Relaxed surfaces of CsSn2Br5 (I4/mcm)

Miller indices refer to the conventional cell with roughly a = 8.4 Å, c = 15.1 Å. A slab's termination, or an adsorbate's site, needn't be the most stable one. Unless it was free, the lattice is the bulk crystal's, which may come from another functional.

A (102) slab (40 Br, 8 Cs and 16 Sn atoms), relaxed in r2SCAN+rVV10:
64
Lattice="8.4429 0 0 0 22.6943 0 0 0 26.8928" pbc="T T F"
Br 5.656 8.872 8.536
Br 2.787 20.219 8.536
Sn 3.106 1.168 8.851
Br 1.632 3.364 8.893
Sn 5.337 12.515 8.851
Br 6.81 14.711 8.893
Br 0.095 11.221 9.162
Br 8.348 22.568 9.162
Cs 4.248 5.699 9.287
Cs 4.195 17.047 9.287
Br 5.419 2.347 9.584
Br 3.024 13.694 9.584
Br 1.267 7.819 9.665
Br 7.176 19.166 9.665
Sn 2.546 10.185 10.204
Sn 5.897 21.532 10.204
Sn 7.175 9.253 10.704
Sn 1.268 20.6 10.704
Br 7.106 5.925 11.413
Br 1.336 17.272 11.413
Br 2.819 0.408 11.493
Br 5.624 11.755 11.493
Cs 8.349 2.57 11.966
Cs 0.094 13.917 11.966
Br 4.147 8.21 12.055
Br 4.295 19.558 12.055
Br 2.888 4.683 12.516
Br 5.555 16.031 12.516
Br 1.346 10.557 12.577
Br 7.097 21.904 12.577
Sn 1.619 7.002 13.062
Sn 6.824 18.349 13.062
Sn 5.841 6.269 13.831
Sn 2.602 17.616 13.831
Br 5.567 2.715 14.316
Br 2.876 14.062 14.316
Br 7.11 8.588 14.376
Br 1.333 19.935 14.376
Br 8.369 5.061 14.838
Br 0.074 16.408 14.838
Cs 4.127 10.702 14.927
Cs 4.316 22.049 14.927
Br 1.403 1.517 15.4
Br 7.04 12.864 15.4
Br 2.885 7.347 15.48
Br 5.558 18.694 15.48
Sn 2.953 4.018 16.189
Sn 5.49 15.366 16.189
Sn 6.767 3.087 16.689
Sn 1.676 14.434 16.689
Br 5.489 5.452 17.228
Br 2.954 16.799 17.228
Br 1.198 10.925 17.309
Br 7.245 22.272 17.309
Cs 0.027 7.572 17.606
Cs 8.416 18.919 17.606
Br 4.316 2.051 17.731
Br 4.127 13.398 17.731
Sn 1.115 0.756 18.042
Br 5.854 9.907 18
Sn 7.328 12.103 18.042
Br 2.589 21.254 18
Br 1.434 4.399 18.357
Br 7.009 15.747 18.357

A (101) slab (40 Br, 8 Cs and 16 Sn atoms), relaxed in r2SCAN+rVV10 with the first 26 atoms held:
64
Lattice="9.6497 0 0 -2.2628 15.1843 0 0 0 31.1329" pbc="T T F"
Sn 6.46 4.539 13.22
Sn 0.503 12.131 13.22
Br 3.727 4.366 13.44
Br 7.42 11.958 13.44
Cs 8.934 0.348 13.722
Cs 2.978 7.94 13.722
Br -0.296 6.323 14.005
Br 3.397 13.915 14.005
Sn 4.11 0.988 14.225
Sn 7.803 8.58 14.225
Br 6.828 2.857 15.36
Br 0.872 10.449 15.36
Br 5.956 6.491 15.566
Br 0 14.083 15.566
Br 1.391 2.533 15.773
Br 5.084 10.125 15.773
Sn 4.11 4.403 16.908
Sn 7.803 11.995 16.908
Br 2.559 6.66 17.128
Br 6.252 14.252 17.128
Cs -0.715 5.042 17.411
Cs 2.978 12.635 17.411
Br 4.492 1.024 17.693
Br 8.186 8.617 17.693
Sn 1.759 0.851 17.913
Sn 5.453 8.444 17.913
Br 3.65 12.154 8.166
Br 5.15 0.794 8.349
Br -0.927 8.281 8.397
Sn 1.88 10.326 9.45
Sn 7.601 2.431 9.606
Br 6.335 4.816 9.589
Br 0.258 12.442 9.768
Cs 3.057 3.268 10.023
Cs 6.658 10.833 9.99
Sn 3.26 14.046 10.23
Br 2.162 6.755 10.256
Br 5.979 14.423 10.269
Sn -0.534 6.82 10.596
Br -0.24 3.355 11.483
Br 3.362 10.909 11.664
Br 6.031 1.867 11.855
Br -0.036 9.379 11.916
Br 2.579 0.276 12.092
Br 6.22 7.85 12.086
Br 5.64 5.114 19.041
Br -0.264 12.725 19.047
Br 5.993 11.196 19.217
Br 2.188 3.524 19.278
Br 2.594 9.665 19.468
Br 8.459 2.036 19.65
Sn 6.49 13.755 20.537
Br -0.023 6.152 20.864
Sn 2.696 6.529 20.903
Br 3.794 13.819 20.877
Cs 5.162 2.123 21.11
Cs -0.702 9.741 21.143
Br 5.698 8.133 21.365
Br 1.884 0.575 21.544
Sn 0.618 2.96 21.527
Sn 4.076 10.249 21.683
Br 6.883 12.293 22.736
Br 3.069 4.597 22.784
Br 2.306 8.421 22.967

A (110) slab (20 Br, 4 Cs and 8 Sn atoms), relaxed in r2SCAN+rVV10 with the first 10 atoms held:
32
Lattice="9.6497 0 0 -2.2628 9.3807 0 0 0 28.32" pbc="T T F"
Br 7.091 5.814 12.272
Br 3.989 8.257 12.272
Br 8.778 2.083 14.16
Br 4.566 2.607 14.16
Br 1.464 5.05 14.16
Sn 4.197 5.33 14.16
Sn 6.883 8.741 14.16
Br -0.033 9.021 14.16
Br 7.091 5.814 16.048
Br 3.989 8.257 16.048
Br 5.968 4.433 8.232
Br 2.91 6.841 8.232
Sn 3.296 4.186 8.385
Br 3.437 1.18 10.023
Br 0.341 3.618 10.023
Sn 5.467 6.942 10.379
Br 3.739 4.748 11.13
Cs 6.719 2.338 11.151
Cs 0.697 7.08 11.151
Br 7.38 9.371 11.201
Sn 1.702 2.161 11.897
Sn 1.991 2.529 16.423
Br 3.701 4.7 17.119
Cs 6.624 2.353 17.169
Cs 0.734 6.991 17.169
Br 7.342 9.323 17.19
Sn 5.614 7.129 17.941
Br 3.352 1.072 18.297
Br 0.256 3.51 18.297
Sn 0.397 0.505 19.935
Br 7.375 0.258 20.088
Br -1.479 7.23 20.088

A (112) slab (30 Br, 6 Cs and 12 Sn atoms), relaxed in r2SCAN+rVV10:
48
Lattice="9.6497 0 0 0 11.94 0 0 0 30.451" pbc="T T F"
Br 9.352 6.154 8.115
Br 9.576 11.771 8.149
Br 2.305 8.954 8.828
Sn 9.389 8.87 9.321
Br 6.201 10.684 9.387
Sn 7.99 0.615 10.176
Br 0.952 3.244 10.276
Sn 8.492 4.855 10.413
Cs 3.24 5.97 10.446
Cs 3 0.161 10.483
Br 5.205 3 10.725
Br 0.022 7.007 11.711
Br 9.47 10.786 11.745
Sn 6.429 9.202 12.374
Br 3.736 9.028 12.51
Br 5.975 6.038 12.888
Br 6.012 11.931 12.921
Br 8.262 3.113 13.2
Sn 5.531 3.258 13.437
Br 2.57 1.204 13.966
Br 2.573 4.949 13.978
Br 6.853 9.027 15.058
Cs 8.934 0.141 15.226
Cs 8.934 6.048 15.226
Sn 4.11 6.854 15.226
Sn 4.11 11.296 15.226
Br 1.366 9.027 15.393
Br 5.649 1.204 16.485
Br 5.646 4.949 16.473
Sn 2.688 3.258 17.014
Br 9.607 3.113 17.251
Br 2.207 11.931 17.53
Br 2.244 6.038 17.563
Br 4.483 9.028 17.941
Sn 1.79 9.202 18.077
Br 8.197 7.007 18.74
Br 8.399 10.786 18.706
Br 3.014 3 19.726
Cs 5.219 0.161 19.968
Sn 9.377 4.855 20.038
Cs 4.979 5.97 20.005
Br 7.267 3.244 20.175
Sn 0.229 0.615 20.275
Sn 8.479 8.87 21.13
Br 2.018 10.684 21.064
Br 5.914 8.954 21.623
Br 8.517 6.154 22.336
Br 8.292 11.771 22.302

A (114) slab (40 Br, 8 Cs and 16 Sn atoms), relaxed in r2SCAN+rVV10 with the first 26 atoms held:
64
Lattice="11.94 0 0 5.97 14.1436 0 0 0 29.1803" pbc="T T F"
Sn 8.955 0.687 12.554
Br 7.067 10.566 12.924
Br 10.843 10.566 12.924
Br 0 0 12.99
Br 5.97 0 12.99
Cs 5.97 7.072 12.99
Cs 11.94 7.072 12.99
Br 7.067 3.578 13.056
Br 10.843 3.578 13.056
Sn 8.955 13.457 13.426
Br 14.925 8.972 13.936
Br 2.985 1.984 14.068
Sn 5.156 11.624 14.59
Sn 12.754 11.624 14.59
Br 8.955 7.12 15.112
Br 8.955 0.132 15.244
Sn 8.955 9.791 15.754
Br 4.873 5.526 16.124
Br 13.037 5.526 16.124
Cs 5.97 2.032 16.19
Cs 11.94 2.032 16.19
Br 5.97 9.104 16.19
Br 11.94 9.104 16.19
Br 7.067 12.682 16.256
Br 10.843 12.682 16.256
Sn 14.925 8.417 16.626
Br 2.884 2.868 8.643
Sn 10.138 7.747 8.676
Br 9.017 10.148 8.897
Sn 3.393 6.177 9.4
Br 10.977 1.397 9.648
Br 12.465 8.588 9.641
Br 7.117 1.455 9.677
Br 11.862 4.909 9.666
Br 5.921 5.038 9.663
Cs 5.96 11.906 9.845
Cs 11.882 12.154 9.844
Br 4.411 8.555 10.108
Sn 9.532 3.886 10.714
Br 8.871 13.951 10.69
Sn 1.343 2.535 10.816
Br 9.028 6.912 11.022
Sn 5.245 2.705 11.167
Br 14.91 12.184 11.83
Br 2.979 5.308 11.922
Br 8.961 3.796 17.258
Br 14.94 11.064 17.35
Sn 6.695 6.398 18.013
Br 2.912 2.192 18.158
Sn 10.597 6.568 18.364
Sn 2.408 5.218 18.466
Br 9.04 9.296 18.491
Br 7.529 0.549 19.072
Cs 6.028 11.094 19.336
Cs 11.95 11.342 19.335
Br 11.415 0.515 19.54
Br 6.019 4.066 19.517
Br 12.018 4.195 19.514
Br 4.823 7.648 19.503
Br 12.903 7.707 19.533
Sn 8.547 2.927 19.78
Br 8.893 13.1 20.284
Sn 1.802 1.356 20.504
Br 9.056 6.236 20.537

A (103) slab (60 Br, 12 Cs and 24 Sn atoms), relaxed in r2SCAN+rVV10 with the first 38 atoms held:
96
Lattice="15.3519 0 0 4.6432 16.2348 0 0 0 29.3897" pbc="T T F"
Cs 10.259 1.457 12.527
Br 7.348 3.678 12.45
Cs 12.581 9.574 12.527
Br 9.669 11.795 12.45
Br 13.904 1.802 12.603
Br 16.226 9.92 12.603
Sn 1.95 1.039 12.822
Sn 4.272 9.156 12.822
Br 13.785 6.227 13.4
Br 16.107 14.345 13.4
Br 1.422 3.984 13.611
Br 3.744 12.101 13.611
Br 4.411 1.741 13.822
Br 6.733 9.858 13.822
Sn 16.246 6.929 14.399
Sn 18.568 15.046 14.399
Br 4.292 6.165 14.619
Br 6.614 14.283 14.619
Cs 7.937 6.511 14.695
Cs 10.259 14.629 14.695
Br 10.849 4.29 14.771
Br 13.17 12.408 14.771
Sn 14.136 3.142 14.99
Sn 16.458 11.259 14.99
Br 8.408 0.597 15.568
Br 10.73 8.715 15.568
Br 12.131 0.921 15.779
Br 14.453 9.039 15.779
Br 0.502 1.245 15.99
Br 2.824 9.362 15.99
Sn 12.447 6.818 16.568
Sn 14.769 14.936 16.568
Br 15.735 5.67 16.787
Br 18.057 13.787 16.787
Cs 3.294 3.449 16.863
Br 6.94 3.794 16.939
Cs 5.616 11.566 16.863
Br 9.261 11.912 16.939
Br 5.322 0.014 8.088
Br 7.586 7.949 8.153
Cs 6.533 15.619 8.311
Br 7.603 12.295 9.042
Br 5.289 4.158 9.072
Sn 10.968 6.691 9.12
Sn 13.283 14.842 9.144
Br 8.285 2.086 9.214
Br 10.545 10.171 9.181
Br 13.412 7.59 9.588
Br 15.766 15.642 9.603
Sn 7.754 4.816 10.031
Sn 10.156 12.767 9.993
Br 11.39 4.223 10.09
Br 13.637 12.34 10.101
Sn 5.763 1.469 10.302
Sn 7.918 9.382 10.309
Br 2.364 2.243 10.354
Br 4.769 10.343 10.407
Cs 17.22 12.505 10.422
Cs 14.941 4.532 10.454
Br 2.32 6.763 11.24
Br 4.591 14.787 11.161
Br 6.049 6.983 11.484
Br 9.849 7.347 11.549
Br 8.29 15.128 11.461
Br 12.178 15.48 11.559
Sn 4.095 4.941 12.189
Sn 6.456 12.991 12.208
Sn 10.364 3.15 17.203
Sn 12.62 11.227 17.179
Br 4.456 0.131 17.828
Br 6.743 8.235 17.843
Br 9.791 5.921 17.899
Br 12.196 14.012 17.927
Br 12.835 3.751 18.153
Br 15.155 11.772 18.223
Cs 13.984 0.41 18.935
Br 12.639 8.092 18.984
Cs 16.247 8.402 18.964
Br 15.063 16.171 19.038
Sn 7.133 1.074 19.088
Sn 9.456 8.924 19.071
Br 3.824 6.376 19.318
Br 6.152 14.495 19.257
Sn 7.188 4.963 19.368
Sn 9.355 12.992 19.397
Br 1.55 2.182 19.806
Br 3.791 10.303 19.782
Sn 3.174 0.144 20.242
Br 5.324 2.931 20.187
Br 7.638 11.004 20.201
Br 8.96 3.117 20.31
Sn 5.446 8.289 20.273
Br 11.264 11.248 20.349
Cs 13.949 13.488 21.078
Br 8.97 7.547 21.234
Br 11.383 15.844 21.304

A (213) slab (40 Br, 8 Cs and 16 Sn atoms), relaxed in r2SCAN+rVV10 with the first 31 atoms held:
64
Lattice="9.6497 0 0 3.6935 18.514 0 0 0 29.8856" pbc="T T F"
Br 9.354 5.933 12.621
Cs 2.978 10.956 12.674
Sn 7.803 11.744 12.88
Br 8.186 1.608 13.022
Br 10.522 13.91 13.177
Sn 5.453 1.537 13.293
Br 6.252 18.102 13.283
Br 5.956 4.587 13.43
Sn 6.46 7.637 13.568
Br 9.354 9.586 13.578
Br 5.084 13.778 13.684
Br 3.727 7.566 13.839
Sn 7.803 15.944 13.98
Br 2.559 3.241 14.24
Cs 12.628 16.732 14.187
Br 5.956 10.362 14.943
Br 9.354 17.484 15.646
Cs 8.934 3.993 15.699
Sn 4.11 4.78 15.905
Br 8.186 13.159 16.047
Br 6.828 6.947 16.202
Br 2.559 11.139 16.308
Sn 5.453 13.088 16.318
Br 5.956 16.138 16.455
Sn 2.766 0.673 16.593
Br 5.66 2.622 16.602
Br 1.391 6.814 16.709
Br 9.683 0.602 16.864
Sn 4.11 8.981 17.005
Cs 8.934 9.768 17.211
Br 12.208 14.792 17.265
Br 10.178 17.234 8.181
Br 9.506 5.829 8.923
Cs 6.746 17.938 9.54
Br 0.517 2.017 9.588
Sn 7.916 0.136 10.039
Br 6.164 6.476 10.333
Br 2.203 8.37 10.342
Br 9.589 11.655 10.467
Sn 10.009 14.446 10.539
Br 5.103 2.21 10.648
Sn 9.259 8.092 10.624
Br 3.533 16.533 10.6
Sn 7.877 4.396 10.691
Br 7.35 14.592 10.891
Cs 2.863 4.911 10.977
Br 6.233 10.18 11.325
Br 9.59 17.324 12.037
Br 2.219 3.35 17.994
Br 5.705 10.523 18.623
Cs 8.811 15.583 18.658
Sn 3.663 16.753 19.021
Br 4.527 6.148 19.061
Sn 2.789 12.555 19.121
Br 3.156 0.015 19.287
Sn 1.882 6.404 19.353
Br 8.522 4.209 19.478
Br 2.293 9.133 19.476
Br 9.885 12.375 19.658
Br 11.097 18.071 19.711
Sn 0.612 2.24 19.989
Cs 5.303 2.758 20.183
Br 3.1 14.754 20.944
Br 2.058 3.58 21.75

A (100) slab (30 Br, 6 Cs and 12 Sn atoms), relaxed in r2SCAN+rVV10 with the first 16 atoms held:
48
Lattice="8.4429 0 0 0 15.1626 0 0 0 27.7093" pbc="T T F"
Br 2.886 1.974 12.411
Br 5.556 5.607 12.411
Br 5.556 9.555 12.411
Br 2.886 13.189 12.411
Sn 5.757 0 12.612
Sn 2.686 7.581 12.612
Sn 1.535 0 13.763
Sn 6.908 7.581 13.763
Br 7.108 1.974 13.963
Br 1.335 5.607 13.963
Br 1.335 9.555 13.963
Br 7.108 13.189 13.963
Br 4.221 0 15.298
Cs 4.221 3.791 15.298
Br 4.221 7.581 15.298
Cs 4.221 11.372 15.298
Br 1.438 1.918 8.208
Br 7.004 5.664 8.208
Br 7.004 9.499 8.208
Br 1.438 13.245 8.208
Sn 7.171 0 8.485
Sn 1.272 7.581 8.485
Sn 2.696 0 9.601
Br 5.588 1.909 9.576
Br 2.855 5.673 9.576
Sn 5.746 7.581 9.601
Br 2.855 9.49 9.576
Br 5.588 13.254 9.576
Cs 0 3.791 10.985
Cs 0 11.372 10.985
Br 8.423 0 11.075
Br 0.02 7.581 11.075
Br 1.323 1.999 16.591
Br 7.12 5.582 16.591
Br 7.12 9.581 16.591
Br 1.323 13.163 16.591
Sn 6.915 0 17.122
Sn 1.528 7.581 17.122
Sn 2.638 0 17.869
Sn 5.805 7.581 17.869
Br 5.499 2.006 18.318
Br 2.944 5.576 18.318
Br 2.944 9.587 18.318
Br 5.499 13.157 18.318
Cs 0 3.791 19.388
Cs 0 11.372 19.388
Br 0.173 0 19.545
Br 8.27 7.581 19.545

A (001) slab (20 Br, 4 Cs and 8 Sn atoms), relaxed in r2SCAN+rVV10:
32
Lattice="8.4429 0 0 0 8.4429 0 0 0 31.5426" pbc="T T F"
Br 4.221 4.221 7.472
Sn 3.4 1.7 8.359
Sn 5.042 6.743 8.359
Br 5.504 1.433 9.953
Br 1.664 2.682 10.036
Br 6.778 5.761 10.036
Br 2.939 7.01 9.953
Cs 0 0 11.851
Cs 4.221 4.221 12.01
Br 2.864 1.315 13.814
Br 7.113 2.846 13.773
Br 1.33 5.597 13.773
Br 5.579 7.128 13.814
Br 4.221 4.221 15.746
Br 0 0 15.797
Sn 5.753 1.528 15.756
Sn 1.531 2.694 15.786
Sn 6.912 5.749 15.786
Sn 2.69 6.915 15.756
Br 7.086 2.906 17.729
Br 1.357 5.536 17.729
Br 2.892 1.375 17.769
Br 5.551 7.068 17.769
Cs 0 0 19.533
Cs 4.221 4.221 19.692
Br 5.886 1.539 21.506
Br 2.557 6.903 21.506
Br 1.282 2.789 21.589
Br 7.16 5.654 21.589
Sn 7.622 2.521 23.184
Sn 0.821 5.922 23.184
Br 0 0 24.071

A (211) slab (60 Br, 12 Cs and 24 Sn atoms), relaxed in r2SCAN+rVV10 with the first 34 atoms held:
96
Lattice="15.3519 0 0 1.7986 19.2155 0 0 0 27.3716" pbc="T T F"
Br 9.286 6.55 11.854
Br 10.186 16.158 11.854
Sn 11.924 8.158 12.021
Sn 12.824 17.766 12.021
Sn 2.849 2.937 12.52
Sn 3.749 12.545 12.52
Br 3.361 5.634 12.63
Br 4.26 15.242 12.63
Cs 11.158 3.384 12.77
Cs 12.058 12.991 12.77
Br 14.804 3.464 13.115
Br 15.703 13.071 13.115
Br 9.307 0.269 13.303
Br 10.207 9.876 13.303
Br 5.31 2.337 13.583
Br 6.21 11.944 13.583
Br 13.03 0.217 13.686
Br 13.93 9.825 13.686
Br 6.298 7.706 13.788
Br 7.197 17.313 13.788
Br 1.401 0.166 14.069
Br 2.301 9.774 14.069
Br 12.156 6.579 14.257
Br 13.055 16.186 14.257
Cs 15.802 6.659 14.602
Cs 16.701 16.266 14.602
Br 8.247 4.408 14.742
Br 9.146 14.016 14.742
Sn 8.759 7.105 14.852
Sn 9.658 16.713 14.852
Sn 15.035 1.884 15.351
Sn 15.935 11.492 15.351
Br 2.322 3.492 15.518
Br 3.221 13.1 15.518
Br 1.862 19.127 8.127
Sn 2.278 1.411 8.411
Sn 3.622 11.363 8.411
Br 11.141 18.183 8.883
Br 10.324 8.694 9.028
Sn 10.676 15.589 9.038
Sn 9.873 6.067 9.102
Cs 2.735 6.246 9.172
Br 1.63 12.78 9.339
Cs 3.505 16.046 9.253
Br 6.369 6.558 9.373
Br 7.2 16.152 9.542
Br 0.821 3.27 9.611
Br 5.384 12.793 9.852
Br 13.097 14.971 9.856
Br 4.596 3.245 10.046
Br 12.3 5.477 9.962
Br 12.219 1.058 10.146
Br 13.31 10.752 10.132
Br 8.406 3.226 10.304
Br 3.597 9.545 10.337
Br 9.192 12.83 10.497
Br 2.863 0.003 10.609
Cs 6.561 0.148 10.904
Cs 7.403 9.707 10.942
Br 15.315 7.559 11.024
Sn 14.623 0.468 11.085
Br 15.995 16.992 11.125
Sn 15.608 10.239 11.32
Sn 6.531 4.79 11.462
Sn 7.615 14.636 11.775
Sn 4.892 5.014 15.597
Sn 5.977 14.861 15.91
Sn 12.252 9.411 16.052
Br 11.864 2.658 16.247
Br 12.544 12.091 16.347
Sn 13.236 19.182 16.287
Cs 5.104 9.943 16.43
Cs 4.148 0.287 16.468
Br 7.845 0.432 16.762
Br 3.316 6.82 16.875
Br 8.911 10.105 17.034
Br 4.102 16.424 17.067
Br 14.549 8.898 17.239
Br 15.641 18.592 17.225
Br 7.912 16.405 17.325
Br 15.559 14.173 17.41
Br 14.763 4.679 17.516
Br 7.124 6.857 17.519
Br 5.307 3.498 17.83
Br 11.687 16.38 17.76
Br 10.878 6.87 18.033
Br 6.138 13.092 17.998
Cs 9.002 3.605 18.119
Cs 9.772 13.404 18.199
Sn 1.831 4.061 18.333
Br 2.184 10.956 18.343
Sn 2.634 13.583 18.27
Br 1.366 1.467 18.488
Sn 8.885 8.288 18.961
Sn 10.229 18.239 18.961
Br 10.646 0.523 19.244

A (310) slab (50 Br, 10 Cs and 20 Sn atoms), relaxed in r2SCAN+rVV10 with the first 36 atoms held:
80
Lattice="15.3519 0 0 -7.8641 13.1847 0 0 0 31.1852" pbc="T T F"
Cs 6.515 0.659 12.923
Br 8.387 3.955 12.923
Cs 10.259 7.252 12.923
Br -3.221 10.548 12.923
Br 2.87 0.64 13.276
Sn 1.95 7.611 13.287
Br 8.408 10.392 13.276
Br -1.039 2.86 13.413
Br 4.499 12.612 13.413
Sn 5.749 5.454 13.53
Sn -5.226 11.687 14.986
Br 9.426 1.095 15.102
Br 11.376 4.528 15.102
Br 5.517 3.315 15.239
Br 7.467 6.748 15.239
Sn -1.427 9.529 15.229
Br 0 0 15.593
Cs 1.872 3.296 15.593
Br 3.744 6.592 15.593
Cs 5.616 9.889 15.593
Br 0.021 6.437 15.946
Br 1.97 9.869 15.946
Sn 8.915 3.656 15.957
Br -3.888 8.657 16.083
Br -1.939 12.089 16.083
Sn 12.714 1.498 16.2
Sn 1.739 7.731 17.655
Br 2.989 0.573 17.772
Br 8.527 10.325 17.772
Br -0.92 2.793 17.909
Sn 5.538 5.574 17.899
Br 4.618 12.545 17.909
Br 10.709 2.637 18.262
Cs -2.771 5.933 18.262
Br -0.899 9.229 18.262
Cs 0.973 12.525 18.262
Sn 14.964 0.22 8.363
Br 1.539 1.394 9.695
Br -4.373 8.944 9.689
Br 7.079 11.149 9.695
Br -2.434 12.358 9.689
Br 13.147 1.252 10.107
Sn 7.816 4.28 10.1
Br 1.305 7.977 10.211
Cs -0.34 4.619 10.361
Cs 3.347 11.111 10.361
Br 9.351 1.115 10.645
Br 11.32 4.583 10.645
Sn -4.728 11.404 10.636
Br 5.412 3.415 10.745
Br 7.327 6.787 10.745
Sn -1.068 9.325 10.872
Sn 10.968 2.49 12.328
Br 2.459 5.058 12.491
Br 4.403 8.482 12.491
Sn 14.837 0.293 12.597
Br -1.472 7.265 12.616
Br 0.494 10.728 12.616
Br 6.993 2.457 18.569
Br 8.96 5.92 18.569
Sn -7.349 12.892 18.588
Br 3.084 4.703 18.695
Br 5.029 8.127 18.695
Sn -3.48 10.695 18.858
Sn 8.555 3.86 20.313
Br 0.161 6.398 20.44
Br 2.075 9.769 20.44
Sn 12.216 1.781 20.55
Br -3.832 8.602 20.54
Br -1.863 12.069 20.54
Cs 4.141 2.074 20.824
Cs 7.828 8.566 20.824
Br 6.183 5.207 20.974
Sn -0.328 8.905 21.085
Br -5.66 11.933 21.078
Br 9.922 0.826 21.496
Br 0.409 2.036 21.49
Br 11.861 4.24 21.496
Br 5.949 11.791 21.49
Sn -7.476 12.964 22.822

A (111) slab (40 Br, 8 Cs and 16 Sn atoms), relaxed in r2SCAN+rVV10 with the first 25 atoms held:
64
Lattice="11.94 0 0 -5.97 16.2956 0 0 0 27.2136" pbc="T T F"
Br -2.985 10.676 11.678
Sn 8.955 0.298 11.954
Br 1.097 6.311 11.988
Br 4.873 6.311 11.988
Br 2.985 2.239 12.414
Br 0 0 12.711
Br 5.97 0 12.711
Sn -0.814 8.148 12.711
Sn 6.784 8.148 12.711
Br 2.985 14.057 13.009
Br 1.097 9.984 13.435
Br 4.873 9.984 13.435
Sn -2.985 15.997 13.469
Br 8.955 5.62 13.745
Cs 0 3.527 14.1
Cs 5.97 3.527 14.1
Br 8.955 1.435 14.455
Sn 2.985 7.352 14.732
Br -4.873 13.365 14.766
Br -1.097 13.365 14.766
Br -2.985 9.293 15.191
Br 0 7.054 15.489
Br 5.97 7.054 15.489
Sn 0.814 15.202 15.489
Sn 5.156 15.202 15.489
Br 2.985 7.853 8.007
Br 2.986 3.131 8.53
Cs 0.344 5.538 8.624
Cs 5.627 5.538 8.624
Br 1.002 15.657 9.126
Br 4.97 15.657 9.125
Sn -2.985 9.4 9.336
Br 2.984 11.524 9.413
Br -0.114 9.183 9.923
Br 6.084 9.182 9.923
Sn 0.874 1.041 10.07
Sn 5.097 1.041 10.07
Br 8.956 6.856 10.138
Sn 2.985 9.073 10.4
Br -0.993 2.929 10.593
Br 6.964 2.929 10.595
Br -2.985 14.747 10.96
Cs 0.103 12.783 11.187
Cs 5.867 12.783 11.187
Br 2.986 4.801 15.758
Br 1.133 0.71 16.083
Br 4.836 0.71 16.081
Sn 8.955 6.696 16.335
Br 2.984 12.639 16.416
Cs 0.023 10.566 16.891
Cs 5.947 10.566 16.891
Sn -2.985 14.138 16.984
Br 2.985 8.484 17.256
Br -1.142 4.158 17.507
Br 7.111 4.158 17.508
Br 8.954 0.126 17.755
Sn 0.677 5.985 18.067
Sn 5.293 5.985 18.067
Br -2.985 11.829 18.234
Br 0.074 14.14 18.158
Br 5.895 14.14 18.157
Sn 2.984 14.005 18.748
Br -1.093 7.747 18.949
Br 7.062 7.747 18.95
